Relaxed point defects in La2NiAl6Si4 (R-3m)

Each is one defect in a periodic cell, named by the atoms that it adds and removes. Nearby atoms may have rearranged, and its site needn't be the most stable one. Unless it was free, the lattice is the bulk crystal's, which may come from another functional.

One La vacancy (Al42La13Ni7Si28), relaxed in r2SCAN:
90
Lattice="8.2878 7.1775 0 -10.3598 3.5887 0 -20.7195 4.785 17.5973" pbc="T T T"
Ni -6.217 3.587 0.005
Ni -2.076 3.589 -0.001
Ni 2.075 3.592 0
Ni -4.144 7.177 0.003
Ni 0.002 7.177 0.005
Ni 4.143 7.179 0.005
Ni -2.07 10.762 -0.002
Al -2.063 1.202 0.699
Al -8.293 4.792 0.701
Al -4.14 4.779 0.664
Al 0.001 4.778 0.7
Al 4.138 4.789 0.663
Al -2.066 8.381 0.663
Al 2.073 8.375 0.679
Al -10.368 3.589 2.399
Al -6.253 3.597 2.405
Al -2.077 3.584 2.4
Al -0.002 7.143 2.404
Al -8.298 7.172 2.401
Al -4.152 7.175 2.395
Al 4.159 7.194 2.403
Si -0.009 4.731 3.318
Si -12.398 4.805 3.316
Si -8.339 4.806 3.319
Si -4.159 4.78 3.293
Si -6.222 8.376 3.293
Si -2.076 8.364 3.293
Si 2.064 8.369 3.31
La -8.311 2.429 5.154
La -2.057 5.942 5.154
La -14.467 5.972 5.154
La -6.265 5.977 5.154
La -8.322 9.531 5.155
La -4.13 9.603 5.155
Si -10.362 3.609 7.159
Si -16.57 7.183 7.165
Si -12.418 7.165 7.159
Si -8.309 7.168 7.162
Si -4.147 7.177 7.167
Si -10.373 10.772 7.166
Si -6.218 10.755 7.166
Al -16.578 4.785 7.86
Al -12.415 4.793 7.851
Al -8.308 4.795 7.851
Al -14.48 8.364 7.882
Al -10.364 8.353 7.851
Al -6.238 8.354 7.883
Al -2.081 8.401 7.883
Al -10.355 3.577 9.703
Al -16.578 7.187 9.716
Al -12.44 7.185 9.702
Al -8.273 7.187 9.705
Al -14.5 10.768 9.722
Al -10.362 10.76 9.717
Al -6.201 10.768 9.717
Si -16.572 4.786 10.412
Si -12.424 4.786 10.425
Si -18.644 8.375 10.425
Si -14.508 8.379 10.448
Si -10.356 8.374 10.424
Si -6.203 8.379 10.449
Si -12.428 11.955 10.448
La -18.64 5.985 12.415
La -14.494 5.984 12.42
La -20.713 9.574 12.407
La -16.577 9.575 12.423
La -12.426 9.566 12.421
La -8.283 9.572 12.413
La -14.491 13.165 12.419
Si -24.858 7.182 14.306
Si -20.709 7.184 14.313
Si -16.568 7.181 14.305
Si -22.783 10.767 14.306
Si -18.643 10.774 14.307
Si -14.496 10.77 14.308
Si -10.351 10.769 14.307
Al -26.93 8.377 15.213
Al -22.785 8.376 15.208
Al -18.638 8.378 15.209
Al -14.497 8.375 15.211
Al -20.714 11.964 15.212
Al -16.568 11.966 15.212
Al -12.424 11.965 15.207
Al -24.863 7.17 16.943
Al -20.72 7.174 16.948
Al -26.939 10.76 16.945
Al -22.789 10.764 16.946
Al -18.655 10.765 16.944
Al -14.506 10.768 16.945
Al -20.718 14.358 16.943

One Ni vacancy (Al42La14Ni6Si28), relaxed in r2SCAN:
90
Lattice="8.2878 7.1775 0 -10.3598 3.5887 0 -20.7195 4.785 17.5973" pbc="T T T"
Ni 2.052 3.58 0.004
Ni 0 7.202 0.003
Ni 4.165 7.165 0.005
Al -8.222 4.834 0.649
Al -2.066 8.295 0.65
Al -2.141 1.228 0.655
Al -4.144 4.783 0.653
Al -0.003 4.827 0.668
Al 4.11 4.76 0.669
Al 2.109 8.358 0.668
Al -10.371 3.587 2.352
Al -6.211 3.584 2.388
Al -2.078 3.598 2.388
Al -8.299 7.186 2.398
Al -4.158 7.169 2.388
Al 0.006 7.176 2.396
Al 4.133 7.165 2.398
Si -12.416 4.771 3.261
Si -8.317 4.768 3.254
Si -4.149 4.783 3.295
Si -0.008 4.786 3.303
Si -6.223 8.366 3.304
Si -2.08 8.398 3.256
Si 2.071 8.372 3.301
La -8.291 2.39 5.181
La -14.495 5.978 5.172
La -10.364 5.983 5.182
La -6.23 5.97 5.171
La -2.081 5.995 5.171
La -8.291 9.571 5.184
La -4.147 9.571 5.182
Si -10.357 3.591 7.182
Si -16.571 7.175 7.173
Si -12.433 7.185 7.173
Si -8.287 7.176 7.178
Si -4.153 7.177 7.176
Si -10.363 10.763 7.181
Si -6.216 10.769 7.178
Al -16.577 4.785 7.873
Al -12.43 4.791 7.87
Al -8.28 4.784 7.873
Al -14.504 8.376 7.872
Al -10.359 8.371 7.876
Al -6.218 8.379 7.876
Al -2.076 8.373 7.869
Al -20.715 7.178 9.728
Al -16.574 7.172 9.721
Al -12.433 7.18 9.721
Al -8.288 7.175 9.725
Al -14.511 10.767 9.724
Al -10.362 10.76 9.727
Al -6.214 10.766 9.724
Si -16.576 4.782 10.419
Si -12.429 4.788 10.416
Si -18.639 8.374 10.422
Si -14.505 8.375 10.419
Si -10.359 8.367 10.424
Si -6.22 8.377 10.424
Si -12.434 11.96 10.415
La -18.644 5.98 12.415
La -14.5 5.98 12.414
La -20.711 9.556 12.426
La -16.562 9.581 12.427
La -12.427 9.568 12.415
La -8.297 9.573 12.426
La -14.5 13.161 12.416
Si -24.862 7.179 14.296
Si -20.711 7.154 14.341
Si -16.569 7.185 14.293
Si -22.783 10.765 14.294
Si -18.642 10.768 14.302
Si -14.474 10.783 14.343
Si -10.376 10.78 14.336
Al -26.925 8.386 15.2
Al -22.797 8.375 15.201
Al -18.634 8.383 15.209
Al -14.493 8.365 15.2
Al -20.714 11.953 15.209
Al -16.58 11.967 15.21
Al -12.421 11.964 15.246
Al -24.9 7.193 16.93
Al -20.726 7.257 16.948
Al -22.789 10.724 16.93
Al -14.57 10.718 16.949
Al -26.902 10.791 16.929
Al -18.647 10.768 16.945
Al -20.651 14.323 16.943
Ni -22.791 8.349 17.594
Ni -26.957 8.386 17.593
Ni -24.843 11.972 17.593

One Al vacancy (Al41La14Ni7Si28), relaxed in r2SCAN:
90
Lattice="8.2878 7.1775 0 -10.3598 3.5887 0 -20.7195 4.785 17.5973" pbc="T T T"
Ni -2.074 3.593 -0.002
Al -2.072 1.198 0.653
Al -8.286 4.786 0.654
Al -4.144 4.787 0.658
Al 0.001 4.788 0.658
Al 4.145 4.787 0.659
Al -2.071 8.373 0.656
Al 2.074 8.374 0.657
Al -10.367 3.584 2.389
Al -6.218 3.584 2.389
Al -2.079 3.589 2.39
Al -8.296 7.176 2.387
Al -4.154 7.172 2.391
Al -0.004 7.174 2.387
Al 4.137 7.171 2.387
Si -12.444 4.782 3.284
Si -8.291 4.782 3.284
Si -4.151 4.78 3.3
Si -0.007 4.785 3.296
Si -6.228 8.366 3.298
Si -2.079 8.362 3.285
Si 2.069 8.366 3.297
La -8.301 2.393 5.18
La -14.506 5.977 5.191
La -10.365 5.97 5.18
La -6.225 5.974 5.194
La -2.08 5.981 5.194
La -8.295 9.566 5.196
La -4.143 9.57 5.181
Si -10.365 3.586 7.001
Si -16.597 7.185 7.192
Si -12.435 7.155 7.191
Si -8.289 7.154 7.189
Si -4.13 7.186 7.192
Si -10.382 10.773 7.19
Si -6.202 10.778 7.189
Al -12.342 4.729 7.933
Al -8.385 4.73 7.935
Al -16.583 4.782 7.885
Al -14.506 8.371 7.887
Al -10.359 8.368 7.884
Al -6.218 8.377 7.884
Al -2.074 8.479 7.933
Al -12.442 7.118 9.758
Al -8.243 7.12 9.757
Al -16.618 7.221 9.759
Al -14.441 10.786 9.759
Al -10.429 10.763 9.757
Al -6.18 10.836 9.758
Si -12.344 4.738 10.427
Si -16.606 4.788 10.426
Si -18.725 8.329 10.428
Si -10.34 8.346 10.424
Si -14.499 8.374 10.427
Si -6.195 8.406 10.424
Si -12.428 12.06 10.427
La -18.655 5.992 12.412
La -14.488 5.977 12.391
La -20.712 9.56 12.412
La -16.579 9.569 12.391
La -12.423 9.586 12.391
La -8.281 9.574 12.417
La -14.485 13.171 12.411
Si -24.855 7.184 14.298
Si -20.712 7.183 14.319
Si -16.563 7.182 14.289
Si -22.786 10.776 14.29
Si -18.638 10.771 14.297
Si -14.5 10.768 14.292
Si -10.354 10.77 14.3
Al -26.929 8.379 15.201
Al -22.787 8.383 15.204
Al -18.635 8.378 15.203
Al -14.497 8.377 15.202
Al -20.713 11.964 15.201
Al -16.567 11.967 15.201
Al -12.427 11.962 15.204
Al -24.865 7.177 16.938
Al -20.722 7.177 16.942
Al -26.936 10.765 16.934
Al -22.795 10.766 16.934
Al -18.649 10.765 16.937
Al -14.505 10.763 16.936
Al -20.721 14.353 16.939
Ni -26.934 8.373 17.594
Ni -18.646 8.376 17.594
Ni -24.866 11.962 17.595
Ni -20.718 11.962 17.593
Ni -16.577 11.961 17.593
Ni -12.433 11.96 17.595

One Si vacancy (Al42La14Ni7Si27), relaxed in r2SCAN:
90
Lattice="8.2878 7.1775 0 -10.3598 3.5887 0 -20.7195 4.785 17.5973" pbc="T T T"
Ni -6.216 3.585 0.001
Ni -4.144 7.177 0.003
Ni 0.003 7.178 0.002
Ni 4.143 7.181 0.002
Al -2.054 1.2 0.63
Al -8.296 4.794 0.633
Al -4.129 4.781 0.64
Al -0.001 4.771 0.631
Al 4.137 4.776 0.642
Al -2.074 8.387 0.641
Al 2.074 8.373 0.661
Al -10.364 3.593 2.365
Al -6.224 3.586 2.389
Al -2.067 3.585 2.364
Al -8.295 7.171 2.366
Al -4.147 7.176 2.388
Al -0.001 7.172 2.389
Al 4.142 7.179 2.389
Si -12.431 4.785 3.285
Si -8.295 4.783 3.286
Si -4.144 4.779 3.279
Si -0.002 4.777 3.286
Si -6.223 8.37 3.284
Si -2.075 8.376 3.283
Si 2.068 8.371 3.303
La -8.292 2.397 5.184
La -14.502 5.98 5.18
La -10.361 5.979 5.186
La -6.214 5.976 5.176
La -2.072 5.985 5.177
La -8.294 9.565 5.18
La -4.152 9.572 5.179
Si -10.361 3.588 7.196
Si -16.578 7.18 7.19
Si -12.431 7.176 7.185
Si -8.282 7.176 7.196
Si -4.14 7.181 7.185
Si -10.363 10.763 7.195
Si -6.221 10.768 7.197
Al -16.583 4.788 7.888
Al -12.432 4.785 7.889
Al -8.289 4.785 7.892
Al -14.501 8.376 7.882
Al -10.358 8.367 7.888
Al -6.209 8.376 7.889
Al -12.429 11.963 7.891
Al -16.583 7.183 9.737
Al -12.434 7.17 9.734
Al -8.278 7.174 9.746
Al -14.495 10.768 9.734
Al -10.368 10.757 9.747
Al -6.221 10.774 9.748
Al -20.72 7.177 9.754
Si -16.586 4.792 10.441
Si -12.43 4.783 10.443
Si -18.652 8.372 10.445
Si -14.502 8.374 10.431
Si -10.362 8.36 10.442
Si -6.203 8.377 10.442
Si -12.431 11.966 10.445
La -18.624 5.975 12.42
La -14.487 5.973 12.437
La -20.724 9.592 12.422
La -16.586 9.561 12.438
La -12.43 9.588 12.439
La -8.286 9.569 12.428
La -14.521 13.146 12.416
Si -24.856 7.171 14.307
Si -16.569 7.169 14.312
Si -22.777 10.78 14.309
Si -18.653 10.769 14.308
Si -14.512 10.776 14.31
Si -10.348 10.779 14.309
Al -26.928 8.37 15.214
Al -22.811 8.393 15.198
Al -18.616 8.386 15.206
Al -14.498 8.377 15.216
Al -12.431 11.936 15.203
Al -20.711 11.971 15.214
Al -16.579 11.965 15.214
Al -20.716 7.177 16.728
Al -24.874 7.175 16.937
Al -26.922 10.76 16.94
Al -22.795 10.784 16.941
Al -18.645 10.776 16.942
Al -14.517 10.757 16.941
Al -20.713 14.348 16.94
Ni -20.718 4.809 17.559
Ni -22.77 8.361 17.555
Ni -18.669 8.363 17.56
